Relaxed structures from a DFT study of Ta at the Σ11 (332)[1-10] symmetric tilt grain boundary in bcc Mo

They can include metastable forms and reference structures, such as a clean host or a free molecule. Learned potentials proposed many of the starting structures, and made any amorphous part.

A periodic cell (Mo151Ta), relaxed in r2SCAN with the first 24 atoms held:
152
Lattice="8.9117 5.225 0 -8.9117 5.225 0 0 0 25.9668" pbc="T T T"
Mo 0 1.098 0.653
Mo -4.456 6.323 0.653
Mo 0 6.323 0.653
Mo 4.456 6.323 0.653
Mo -6.684 4.911 0.96
Mo -2.228 4.911 0.96
Mo 2.228 4.911 0.96
Mo 6.684 4.911 0.96
Mo -4.456 3.46 1.868
Mo 0 3.46 1.868
Mo 4.456 3.46 1.868
Mo 0 8.685 1.868
Mo 0 0.848 24.099
Mo -4.456 6.073 24.099
Mo 0 6.073 24.099
Mo 4.456 6.073 24.099
Mo -2.228 2.299 25.007
Mo 2.228 2.299 25.007
Mo -2.228 7.524 25.007
Mo 2.228 7.524 25.007
Mo -4.456 3.711 25.314
Mo 0 3.711 25.314
Mo 4.456 3.711 25.314
Mo 0 8.936 25.314
Mo -2.228 2.027 2.452
Mo 2.228 2.027 2.454
Mo -2.229 7.252 2.453
Mo 2.227 7.252 2.455
Mo 0.001 0.583 3.149
Mo -4.455 5.808 3.149
Mo 0.001 5.808 3.149
Mo 4.457 5.808 3.148
Mo -6.683 4.397 3.783
Mo -2.227 4.397 3.784
Mo 2.228 4.397 3.783
Mo 6.685 4.398 3.784
Mo -4.455 2.965 4.492
Mo 0 2.965 4.492
Mo 4.458 2.966 4.494
Mo -0.001 8.191 4.494
Mo -2.225 1.539 5.14
Mo 2.231 1.541 5.14
Mo -2.225 6.766 5.143
Mo 2.231 6.766 5.141
Mo 0.003 0.108 5.818
Mo -4.455 5.335 5.817
Mo 0.003 5.336 5.818
Mo 4.458 5.333 5.818
Mo -2.224 3.91 6.491
Mo 2.231 3.907 6.488
Mo -2.225 9.132 6.494
Mo 2.23 9.131 6.488
Mo 0.001 2.482 7.161
Mo -4.45 7.705 7.165
Mo 0.003 7.705 7.165
Mo 4.464 7.706 7.161
Mo -6.679 6.274 7.842
Mo -2.225 6.274 7.841
Mo 2.231 6.274 7.842
Mo 6.688 6.273 7.841
Mo 4.464 4.849 8.484
Mo -4.451 4.85 8.485
Mo 0.007 4.851 8.486
Mo 0.003 10.074 8.484
Mo -2.222 3.424 9.199
Mo 2.231 3.414 9.188
Mo -2.222 8.644 9.206
Mo 2.237 8.639 9.187
Mo -0.001 2.009 9.832
Mo -4.436 7.234 9.84
Mo -0.009 7.233 9.84
Mo 4.468 7.233 9.832
Mo -6.694 5.783 10.51
Mo 2.251 5.784 10.511
Mo 6.69 5.773 10.54
Mo -2.222 5.766 10.551
Mo -4.451 4.348 11.097
Mo 0.01 4.348 11.097
Mo 4.444 4.358 11.099
Mo 0.024 9.582 11.098
Mo -2.222 2.905 12.049
Mo 2.215 2.93 12.016
Mo 2.251 8.154 12.014
Ta -2.224 8.116 12.233
Mo 0.003 1.509 12.334
Mo -4.541 6.696 12.327
Mo 0.092 6.698 12.329
Mo 4.463 6.735 12.333
Mo -4.449 4.143 13.633
Mo -0.009 4.144 13.632
Mo 4.445 4.16 13.62
Mo 0.011 9.385 13.619
Mo -6.689 5.555 13.969
Mo -2.228 5.566 13.971
Mo 2.235 5.554 13.966
Mo 6.685 5.577 13.982
Mo -4.436 7.023 14.834
Mo -0.023 7.022 14.835
Mo 0 1.795 14.851
Mo 4.452 7.019 14.85
Mo -2.229 3.217 15.443
Mo 2.23 3.208 15.436
Mo 2.224 8.432 15.437
Mo -2.228 8.445 15.458
Mo -4.457 4.657 16.133
Mo 0.001 4.657 16.132
Mo 4.454 4.657 16.136
Mo 0.002 9.882 16.136
Mo -6.681 6.066 16.768
Mo -2.23 6.065 16.777
Mo 2.222 6.065 16.767
Mo 6.682 6.068 16.775
Mo 0.001 2.27 17.478
Mo -4.456 7.494 17.475
Mo 0.001 7.494 17.476
Mo 4.455 7.495 17.478
Mo -2.229 3.692 18.129
Mo 2.227 3.692 18.127
Mo -2.229 8.917 18.128
Mo 2.227 8.917 18.127
Mo -4.456 5.118 18.805
Mo 0 5.118 18.805
Mo 4.455 5.118 18.804
Mo 0 10.343 18.804
Mo -2.229 1.319 19.476
Mo 2.228 1.318 19.476
Mo -2.229 6.543 19.477
Mo 2.227 6.543 19.477
Mo -4.457 2.742 20.149
Mo -0.001 2.742 20.149
Mo 4.454 2.742 20.148
Mo -0.001 7.967 20.148
Mo -6.684 4.169 20.826
Mo -2.228 4.17 20.827
Mo 2.228 4.169 20.826
Mo 6.684 4.17 20.826
Mo -0.002 0.366 21.475
Mo -4.458 5.591 21.474
Mo -0.002 5.591 21.474
Mo 4.454 5.591 21.475
Mo -2.228 1.796 22.183
Mo 2.228 1.796 22.183
Mo -2.228 7.021 22.183
Mo 2.228 7.021 22.183
Mo -4.457 3.203 22.819
Mo -0.001 3.203 22.819
Mo 4.455 3.203 22.819
Mo -0.001 8.427 22.819
Mo -6.685 4.648 23.513
Mo -2.229 4.648 23.513
Mo 2.227 4.648 23.513
Mo 6.683 4.648 23.513

A periodic cell (Mo151Ta), relaxed in r2SCAN with the first 24 atoms held:
152
Lattice="8.9117 5.225 0 -8.9117 5.225 0 0 0 25.9668" pbc="T T T"
Mo 0 1.098 0.653
Mo -4.456 6.323 0.653
Mo 0 6.323 0.653
Mo 4.456 6.323 0.653
Mo -6.684 4.911 0.96
Mo -2.228 4.911 0.96
Mo 2.228 4.911 0.96
Mo 6.684 4.911 0.96
Mo -4.456 3.46 1.868
Mo 0 3.46 1.868
Mo 4.456 3.46 1.868
Mo 0 8.685 1.868
Mo 0 0.848 24.099
Mo -4.456 6.073 24.099
Mo 0 6.073 24.099
Mo 4.456 6.073 24.099
Mo -2.228 2.299 25.007
Mo 2.228 2.299 25.007
Mo -2.228 7.524 25.007
Mo 2.228 7.524 25.007
Mo -4.456 3.711 25.314
Mo 0 3.711 25.314
Mo 4.456 3.711 25.314
Mo 0 8.936 25.314
Mo -2.228 7.255 2.448
Mo -2.228 2.028 2.454
Mo 2.228 2.028 2.452
Mo 2.227 7.253 2.452
Mo 0.001 0.585 3.148
Mo 4.457 5.81 3.148
Mo -4.454 5.811 3.151
Mo -0.001 5.811 3.15
Mo -6.684 4.4 3.782
Mo -2.227 4.402 3.784
Mo 2.23 4.4 3.782
Mo 6.685 4.399 3.784
Mo -4.456 2.969 4.492
Mo 0.001 2.969 4.492
Mo 4.457 2.967 4.492
Mo -0.001 8.193 4.492
Mo -2.225 1.547 5.141
Mo 2.231 1.545 5.139
Mo -2.225 6.769 5.146
Mo 2.231 6.769 5.139
Mo 0.001 0.116 5.818
Mo -4.457 5.337 5.815
Mo 0.006 5.337 5.815
Mo 4.459 5.341 5.818
Mo -2.225 3.914 6.487
Mo 2.232 3.912 6.49
Mo -2.225 9.143 6.487
Mo 2.231 9.137 6.489
Mo 0.007 2.487 7.163
Mo -4.451 7.713 7.157
Mo 0.004 7.713 7.158
Mo 4.458 7.712 7.162
Mo -6.682 6.278 7.836
Mo -2.224 6.284 7.823
Mo 2.234 6.278 7.836
Mo 6.687 6.287 7.843
Mo -4.443 4.859 8.492
Mo 0 4.859 8.492
Mo 4.466 4.86 8.487
Mo 0.002 10.085 8.486
Mo -2.222 3.414 9.202
Mo 2.246 3.421 9.187
Mo -2.222 8.647 9.197
Mo 2.223 8.646 9.186
Mo 0.01 2.015 9.834
Mo -4.457 7.243 9.83
Mo 0.012 7.243 9.83
Mo 4.458 7.239 9.835
Mo -6.686 5.797 10.52
Mo 2.245 5.797 10.52
Mo 6.691 5.798 10.536
Ta -2.221 5.781 10.598
Mo -4.503 4.347 11.118
Mo 0.062 4.347 11.117
Mo 4.465 4.367 11.111
Mo 0.006 9.592 11.109
Mo 2.229 2.926 12.037
Mo 2.236 8.151 12.037
Mo -2.224 2.903 12.051
Mo -2.224 8.166 12.06
Mo 0.01 1.501 12.335
Mo -4.47 6.735 12.328
Mo 0.025 6.735 12.328
Mo 4.454 6.726 12.336
Mo -4.437 4.138 13.644
Mo -0.025 4.139 13.643
Mo 4.446 4.136 13.638
Mo 0.004 9.361 13.637
Mo -6.682 5.543 13.953
Mo 2.224 5.543 13.953
Mo 6.683 5.544 13.952
Mo -2.229 5.571 13.986
Mo -0.004 1.776 14.85
Mo -4.457 7.003 14.851
Mo -0.005 7.003 14.851
Mo 4.455 7.002 14.851
Mo 2.221 3.2 15.438
Mo -2.23 8.431 15.445
Mo 2.23 8.425 15.438
Mo -2.23 3.195 15.452
Mo -4.458 4.646 16.137
Mo 0.001 4.646 16.137
Mo 4.453 4.647 16.136
Mo 0.001 9.871 16.135
Mo -6.687 6.055 16.77
Mo -2.231 6.056 16.775
Mo 2.225 6.055 16.77
Mo 6.681 6.055 16.772
Mo 0 2.259 17.48
Mo -4.458 7.486 17.479
Mo 0 7.486 17.479
Mo 4.455 7.484 17.48
Mo -2.23 3.683 18.13
Mo 2.225 3.683 18.129
Mo -2.23 8.909 18.129
Mo 2.226 8.908 18.129
Mo -4.457 5.11 18.807
Mo -0.001 5.11 18.806
Mo 4.454 5.11 18.805
Mo -0.001 10.335 18.805
Mo -2.229 1.311 19.478
Mo 2.227 1.311 19.477
Mo -2.229 6.537 19.478
Mo 2.227 6.536 19.477
Mo -4.458 2.736 20.15
Mo -0.002 2.736 20.15
Mo 4.454 2.737 20.15
Mo -0.002 7.962 20.15
Mo -6.684 4.164 20.827
Mo -2.228 4.165 20.828
Mo 2.228 4.164 20.827
Mo 6.683 4.165 20.827
Mo -0.002 0.362 21.475
Mo -4.458 5.587 21.475
Mo -0.002 5.587 21.475
Mo 4.454 5.587 21.476
Mo -2.228 1.792 22.184
Mo 2.228 1.792 22.184
Mo -2.228 7.017 22.184
Mo 2.228 7.017 22.184
Mo -4.457 3.2 22.819
Mo -0.001 3.2 22.82
Mo 4.455 3.2 22.819
Mo -0.001 8.425 22.819
Mo -6.685 4.646 23.514
Mo -2.229 4.646 23.514
Mo 2.227 4.646 23.514
Mo 6.683 4.646 23.514

A periodic cell (Mo151Ta), relaxed in r2SCAN with the first 24 atoms held:
152
Lattice="8.9117 5.225 0 -8.9117 5.225 0 0 0 25.9668" pbc="T T T"
Mo 0 1.098 0.653
Mo -4.456 6.323 0.653
Mo 0 6.323 0.653
Mo 4.456 6.323 0.653
Mo -6.684 4.911 0.96
Mo -2.228 4.911 0.96
Mo 2.228 4.911 0.96
Mo 6.684 4.911 0.96
Mo -4.456 3.46 1.868
Mo 0 3.46 1.868
Mo 4.456 3.46 1.868
Mo 0 8.685 1.868
Mo 0 0.848 24.099
Mo -4.456 6.073 24.099
Mo 0 6.073 24.099
Mo 4.456 6.073 24.099
Mo -2.228 2.299 25.007
Mo 2.228 2.299 25.007
Mo -2.228 7.524 25.007
Mo 2.228 7.524 25.007
Mo -4.456 3.711 25.314
Mo 0 3.711 25.314
Mo 4.456 3.711 25.314
Mo 0 8.936 25.314
Mo -2.228 2.03 2.455
Mo 2.227 2.03 2.453
Mo -2.228 7.256 2.453
Mo 2.228 7.255 2.453
Mo 0 0.586 3.148
Mo -4.456 5.812 3.148
Mo 0.001 5.812 3.148
Mo 4.457 5.811 3.148
Mo -6.684 4.402 3.783
Mo -2.227 4.404 3.784
Mo 2.229 4.402 3.783
Mo 6.684 4.403 3.787
Mo -4.454 2.973 4.493
Mo 0 2.973 4.493
Mo 4.454 2.97 4.49
Mo 0.003 8.195 4.49
Mo 2.23 1.548 5.139
Mo -2.225 1.552 5.138
Mo -2.225 6.774 5.136
Mo 2.232 6.773 5.14
Mo 0.004 0.121 5.815
Mo -4.458 5.344 5.817
Mo 0.006 5.343 5.818
Mo 4.456 5.346 5.815
Mo -6.678 3.915 6.489
Mo -2.225 3.923 6.491
Mo 2.228 3.915 6.488
Mo 6.687 3.923 6.473
Mo 0.003 2.496 7.162
Mo -4.451 7.718 7.165
Mo 0.004 7.718 7.165
Mo 4.462 7.721 7.162
Mo -6.684 6.285 7.838
Mo -2.225 6.272 7.832
Mo 2.236 6.285 7.838
Mo 6.688 6.293 7.84
Mo -4.452 4.861 8.49
Mo 0.008 4.862 8.49
Mo 4.445 4.874 8.486
Mo 0.022 10.099 8.487
Mo -2.222 3.433 9.199
Mo 2.229 3.432 9.198
Ta -2.222 8.664 9.212
Mo 2.24 8.657 9.198
Mo 0.008 2.026 9.836
Mo -4.471 7.236 9.843
Mo 0.027 7.235 9.842
Mo 4.459 7.25 9.837
Mo -6.67 5.807 10.531
Mo -2.221 5.801 10.54
Mo 2.228 5.807 10.531
Mo 6.691 5.83 10.555
Mo -4.448 4.367 11.117
Mo 0.007 4.366 11.116
Mo 4.457 4.374 11.12
Mo 0.013 9.599 11.12
Mo -2.224 2.917 12.023
Mo 2.228 2.926 12.033
Mo 2.235 8.15 12.031
Mo -2.223 8.13 12.057
Mo 0.016 1.508 12.338
Mo -4.458 6.728 12.342
Mo 0.011 6.728 12.342
Mo 4.449 6.734 12.338
Mo -4.456 4.121 13.64
Mo -0.005 4.122 13.639
Mo 4.454 4.125 13.64
Mo -0.003 9.351 13.639
Mo -6.685 5.537 13.949
Mo 2.228 5.536 13.949
Mo -2.229 5.539 13.958
Mo 6.683 5.544 13.954
Mo -0.004 1.765 14.856
Mo -4.457 6.99 14.856
Mo -0.005 6.99 14.856
Mo 4.454 6.989 14.857
Mo -2.23 3.191 15.444
Mo 2.225 3.191 15.441
Mo -2.23 8.418 15.443
Mo 2.226 8.416 15.441
Mo -4.457 4.637 16.136
Mo 0 4.637 16.136
Mo 4.454 4.638 16.136
Mo 0 9.863 16.136
Mo -6.686 6.047 16.772
Mo -2.231 6.047 16.773
Mo 2.225 6.047 16.772
Mo 6.681 6.047 16.773
Mo 0 2.252 17.48
Mo -4.457 7.478 17.48
Mo -0.001 7.478 17.48
Mo 4.455 7.477 17.48
Mo -2.23 3.676 18.13
Mo 2.226 3.676 18.129
Mo -2.23 8.901 18.129
Mo 2.226 8.901 18.129
Mo -4.457 5.105 18.805
Mo -0.001 5.105 18.805
Mo 4.455 5.105 18.806
Mo -0.001 10.33 18.806
Mo 2.227 1.306 19.478
Mo -2.229 6.531 19.478
Mo 2.227 6.531 19.478
Mo 6.683 6.531 19.478
Mo -4.457 2.732 20.151
Mo -0.002 2.732 20.151
Mo 4.454 2.732 20.15
Mo -0.001 7.957 20.15
Mo -6.684 4.16 20.827
Mo -2.228 4.161 20.828
Mo 2.227 4.161 20.827
Mo 6.683 4.161 20.827
Mo -0.002 0.359 21.475
Mo -4.458 5.584 21.476
Mo -0.002 5.584 21.476
Mo 4.454 5.584 21.475
Mo -2.228 1.79 22.184
Mo 2.228 1.79 22.184
Mo -2.228 7.015 22.184
Mo 2.228 7.015 22.184
Mo -4.457 3.199 22.819
Mo -0.001 3.198 22.819
Mo 4.455 3.199 22.82
Mo -0.001 8.424 22.82
Mo -6.685 4.645 23.514
Mo -2.229 4.645 23.514
Mo 2.227 4.645 23.514
Mo 6.683 4.645 23.514

A periodic cell (Mo151Ta), relaxed in r2SCAN with the first 24 atoms held:
152
Lattice="8.9117 5.225 0 -8.9117 5.225 0 0 0 25.9668" pbc="T T T"
Mo 0 1.098 0.653
Mo -4.456 6.323 0.653
Mo 0 6.323 0.653
Mo 4.456 6.323 0.653
Mo -6.684 4.911 0.96
Mo -2.228 4.911 0.96
Mo 2.228 4.911 0.96
Mo 6.684 4.911 0.96
Mo -4.456 3.46 1.868
Mo 0 3.46 1.868
Mo 4.456 3.46 1.868
Mo 0 8.685 1.868
Mo 0 0.848 24.099
Mo -4.456 6.073 24.099
Mo 0 6.073 24.099
Mo 4.456 6.073 24.099
Mo -2.228 2.299 25.007
Mo 2.228 2.299 25.007
Mo -2.228 7.524 25.007
Mo 2.228 7.524 25.007
Mo -4.456 3.711 25.314
Mo 0 3.711 25.314
Mo 4.456 3.711 25.314
Mo 0 8.936 25.314
Mo -2.229 2.033 2.453
Mo 2.228 2.034 2.454
Mo -2.229 7.258 2.454
Mo 2.228 7.258 2.453
Mo 0 0.59 3.147
Mo -4.455 5.815 3.147
Mo 0.001 5.816 3.147
Mo 4.456 5.816 3.148
Mo -6.684 4.408 3.782
Mo -2.227 4.408 3.782
Mo 2.228 4.408 3.782
Mo 6.684 4.408 3.782
Mo -4.455 2.978 4.492
Mo 0 2.977 4.491
Mo 4.457 2.978 4.492
Mo 0.001 8.202 4.491
Mo -2.227 1.558 5.139
Mo 2.229 1.556 5.138
Mo -2.223 6.781 5.138
Mo 2.233 6.783 5.139
Mo 0.001 0.127 5.817
Mo -4.454 5.351 5.813
Mo 0.004 5.352 5.817
Mo 4.458 5.353 5.816
Mo -6.684 3.928 6.486
Mo -2.22 3.929 6.487
Mo 2.231 3.931 6.485
Mo 6.689 3.931 6.485
Mo -4.451 7.73 7.144
Mo 0.001 2.502 7.16
Mo 0.009 7.727 7.16
Mo 4.461 7.732 7.165
Mo -6.682 6.301 7.838
Mo -2.221 6.3 7.838
Mo 2.233 6.306 7.837
Mo 6.687 6.306 7.837
Mo -4.45 4.859 8.477
Mo 0.01 4.877 8.488
Mo 4.462 4.881 8.494
Mo 0.003 10.102 8.488
Mo -2.22 3.447 9.198
Mo 2.214 3.463 9.188
Mo -2.201 8.689 9.188
Mo 2.234 8.672 9.197
Mo 0.002 2.04 9.836
Ta -4.45 7.263 9.833
Mo 0.01 7.265 9.835
Mo 4.462 7.269 9.836
Mo -6.689 5.81 10.533
Mo -2.207 5.81 10.533
Mo 2.233 5.828 10.53
Mo 6.695 5.828 10.529
Mo -4.448 4.403 11.128
Mo 0.005 4.4 11.122
Mo 4.463 4.422 11.13
Mo 0.011 9.624 11.122
Mo -2.222 2.942 12.014
Mo 2.237 2.949 12.004
Mo -2.229 8.175 12.003
Mo 2.231 8.165 12.013
Mo 0.005 1.53 12.339
Mo 0.006 6.756 12.339
Mo 4.462 6.753 12.339
Mo -4.45 6.765 12.383
Mo -4.46 4.108 13.647
Mo -0.003 4.116 13.638
Mo 4.452 4.107 13.647
Mo -0.005 9.34 13.639
Mo -6.685 5.521 13.938
Mo -2.23 5.521 13.939
Mo 2.228 5.522 13.933
Mo 6.679 5.522 13.934
Mo -0.005 1.745 14.864
Mo -4.461 6.959 14.889
Mo -0.005 6.97 14.864
Mo 4.451 6.968 14.866
Mo -2.23 3.175 15.441
Mo 2.224 3.175 15.44
Mo -2.232 8.401 15.441
Mo 2.222 8.4 15.44
Mo -4.459 4.619 16.142
Mo -0.002 4.623 16.135
Mo 4.453 4.623 16.139
Mo -0.004 9.848 16.135
Mo -6.691 6.032 16.776
Mo -2.23 6.032 16.776
Mo 2.223 6.032 16.773
Mo 6.68 6.032 16.773
Mo -0.002 2.24 17.481
Mo -4.458 7.466 17.49
Mo -0.002 7.465 17.481
Mo 4.454 7.464 17.483
Mo -2.23 3.663 18.129
Mo 2.224 3.664 18.129
Mo -2.231 8.889 18.129
Mo 2.223 8.888 18.129
Mo -4.458 5.093 18.808
Mo -0.002 5.094 18.806
Mo 4.453 5.094 18.807
Mo -0.003 10.319 18.806
Mo -6.687 6.52 19.48
Mo -2.229 6.521 19.48
Mo 2.225 6.521 19.479
Mo 6.681 6.521 19.479
Mo -4.458 2.723 20.152
Mo -0.002 2.723 20.152
Mo 4.453 2.723 20.152
Mo -0.002 7.948 20.151
Mo -6.685 4.153 20.828
Mo -2.229 4.153 20.828
Mo 2.227 4.153 20.828
Mo 6.683 4.153 20.828
Mo -0.003 0.353 21.477
Mo -4.459 5.577 21.477
Mo -0.002 5.577 21.477
Mo 4.453 5.578 21.476
Mo -2.228 1.785 22.184
Mo 2.228 1.784 22.185
Mo -2.228 7.009 22.185
Mo 2.228 7.009 22.184
Mo -4.458 3.195 22.819
Mo -0.002 3.195 22.819
Mo 4.454 3.195 22.819
Mo -0.002 8.42 22.819
Mo -6.685 4.641 23.515
Mo -2.229 4.641 23.515
Mo 2.227 4.641 23.515
Mo 6.683 4.642 23.515

A periodic cell (Mo151Ta), relaxed in r2SCAN with the first 24 atoms held:
152
Lattice="8.9117 5.225 0 -8.9117 5.225 0 0 0 25.9668" pbc="T T T"
Mo 0 1.098 0.653
Mo -4.456 6.323 0.653
Mo 0 6.323 0.653
Mo 4.456 6.323 0.653
Mo -6.684 4.911 0.96
Mo -2.228 4.911 0.96
Mo 2.228 4.911 0.96
Mo 6.684 4.911 0.96
Mo -4.456 3.46 1.868
Mo 0 3.46 1.868
Mo 4.456 3.46 1.868
Mo 0 8.685 1.868
Mo 0 0.848 24.099
Mo -4.456 6.073 24.099
Mo 0 6.073 24.099
Mo 4.456 6.073 24.099
Mo -2.228 2.299 25.007
Mo 2.228 2.299 25.007
Mo -2.228 7.524 25.007
Mo 2.228 7.524 25.007
Mo -4.456 3.711 25.314
Mo 0 3.711 25.314
Mo 4.456 3.711 25.314
Mo 0 8.936 25.314
Mo -2.229 2.033 2.454
Mo 2.227 2.033 2.452
Mo -2.228 7.259 2.453
Mo 2.228 7.258 2.453
Mo 0 0.59 3.147
Mo -4.455 5.816 3.147
Mo 0 5.815 3.147
Mo 4.456 5.815 3.147
Mo -6.683 4.408 3.782
Mo -2.228 4.409 3.781
Mo 2.228 4.408 3.784
Mo 6.684 4.408 3.784
Mo -4.456 2.978 4.492
Mo 0.001 2.978 4.491
Mo 4.456 2.978 4.491
Mo 0.001 8.203 4.491
Mo -2.226 1.556 5.138
Mo 2.23 1.557 5.138
Mo -2.225 6.782 5.138
Mo 2.231 6.781 5.138
Mo 0.002 0.128 5.816
Mo -4.454 5.352 5.817
Mo 0.001 5.353 5.816
Mo 4.458 5.353 5.817
Mo -6.679 3.93 6.487
Mo -2.226 3.93 6.487
Mo 2.23 3.929 6.487
Mo 6.688 3.928 6.487
Mo 0.004 2.503 7.159
Mo -4.451 7.729 7.158
Mo 0.005 7.728 7.159
Mo 4.46 7.728 7.161
Mo -6.683 6.302 7.834
Mo -2.221 6.302 7.835
Mo 2.232 6.305 7.833
Mo 6.688 6.305 7.834
Mo -4.45 4.881 8.488
Mo 0.002 4.876 8.483
Mo 4.462 4.881 8.479
Mo 0.01 10.101 8.483
Mo -2.223 3.453 9.19
Mo 2.233 3.452 9.196
Mo -2.22 8.677 9.196
Mo 2.236 8.678 9.19
Mo 0.002 2.037 9.829
Mo -4.451 7.253 9.823
Mo 0.009 7.262 9.828
Mo 4.461 7.268 9.845
Mo -6.677 5.82 10.522
Mo -2.221 5.82 10.523
Mo 2.21 5.843 10.517
Mo 6.715 5.843 10.517
Mo -4.448 4.406 11.115
Mo 0 4.395 11.117
Ta 4.463 4.403 11.143
Mo 0.015 9.619 11.117
Mo -2.216 2.949 12.005
Mo 2.215 2.933 11.999
Mo -2.207 8.158 11.998
Mo 2.224 8.174 12.006
Mo 0.009 1.522 12.335
Mo 0.001 6.747 12.335
Mo -4.451 6.756 12.341
Mo 4.461 6.798 12.36
Mo -4.458 4.108 13.636
Mo 0.001 4.116 13.635
Mo -0.006 9.341 13.635
Mo 4.453 4.101 13.7
Mo -6.687 5.518 13.938
Mo -2.226 5.519 13.938
Mo 2.238 5.52 13.911
Mo 6.672 5.52 13.912
Mo -0.005 1.747 14.861
Mo -4.459 6.952 14.873
Mo -0.002 6.972 14.861
Mo 4.452 6.968 14.886
Mo -2.231 3.175 15.438
Mo 2.22 3.173 15.444
Mo -2.224 8.398 15.443
Mo 2.226 8.4 15.438
Mo -4.458 4.622 16.139
Mo 0 4.625 16.132
Mo 4.455 4.621 16.15
Mo -0.002 9.85 16.132
Mo -6.69 6.031 16.773
Mo -2.229 6.031 16.773
Mo 2.221 6.033 16.774
Mo 6.684 6.033 16.774
Mo -0.002 2.24 17.48
Mo -4.457 7.462 17.485
Mo 0 7.465 17.48
Mo 4.455 7.464 17.484
Mo -2.229 3.664 18.128
Mo 2.224 3.663 18.13
Mo -2.228 8.888 18.13
Mo 2.224 8.888 18.128
Mo -4.457 5.093 18.807
Mo -0.002 5.094 18.805
Mo 4.454 5.094 18.811
Mo -0.001 10.319 18.805
Mo -6.686 6.521 19.479
Mo -2.229 6.521 19.479
Mo 2.226 6.521 19.48
Mo 6.683 6.521 19.479
Mo -4.458 2.724 20.153
Mo -0.002 2.723 20.151
Mo 4.454 2.723 20.153
Mo -0.001 7.948 20.151
Mo -6.685 4.153 20.827
Mo -2.228 4.153 20.828
Mo 2.227 4.153 20.828
Mo 6.684 4.153 20.828
Mo -0.002 0.353 21.476
Mo -4.458 5.578 21.477
Mo -0.002 5.578 21.476
Mo 4.454 5.578 21.476
Mo -2.227 1.785 22.185
Mo 2.228 1.784 22.184
Mo -2.228 7.009 22.184
Mo 2.228 7.01 22.185
Mo -4.457 3.195 22.819
Mo -0.002 3.195 22.819
Mo 4.454 3.195 22.819
Mo -0.001 8.42 22.82
Mo -6.685 4.642 23.515
Mo -2.229 4.642 23.515
Mo 2.227 4.641 23.514
Mo 6.683 4.641 23.514
